Relaxed crystal structures

CsClO4 (P4/nbm), relaxed in r2SCAN:
{"group": "P4/nbm", "origin": 2, "cell": {"a": 7.035, "c": 4.742}, "sites": [["Cs", "2a", 0.25, 0.25, 0], ["Cl", "2d", 0.75, 0.25, 0.5], ["O", "8m", 0.6309, 0.3691, 0.6759]]}

CsClO4 (P4/n), relaxed in r2SCAN:
{"group": "P4/n", "origin": 2, "cell": {"a": 6.86, "c": 4.648}, "sites": [["Cs", "2c", 0.25, 0.25, 0.3547], ["Cl", "2a", 0.25, 0.75, 0], ["O", "8g", 0.0889, 0.6868, 0.1789]]}

CsClO4 (I41/amd), relaxed in r2SCAN:
{"group": "I4_1/amd", "origin": 2, "cell": {"a": 5.55, "c": 14.462}, "sites": [["Cs", "4a", 0, 0.75, 0.125], ["Cl", "4b", 0, 0.25, 0.375], ["O", "16h", 0, 0.036, 0.3176]]}

CsClO4 (I-4), relaxed in r2SCAN:
{"group": "I-4", "cell": {"a": 7.082, "c": 4.574}, "sites": [["Cs", "2a", 0, 0, 0], ["Cl", "2c", 0, 0.5, 0.25], ["O", "8g", 0.0734, 0.3489, 0.4315]]}

CsClO4 (P4/ncc), relaxed in r2SCAN:
{"group": "P4/ncc", "origin": 2, "cell": {"a": 6.812, "c": 9.492}, "sites": [["Cs", "4c", 0.25, 0.25, 0.178], ["Cl", "4b", 0.75, 0.25, 0], ["O", "16g", 0.0857, 0.6923, 0.0877]]}

CsClO4 (P4/nmm), relaxed in r2SCAN:
{"group": "P4/nmm", "origin": 2, "cell": {"a": 6.886, "c": 4.675}, "sites": [["Cs", "2c", 0.25, 0.25, 0.3473], ["Cl", "2a", 0.75, 0.25, 0], ["O", "8i", 0.25, 0.5781, 0.8215]]}
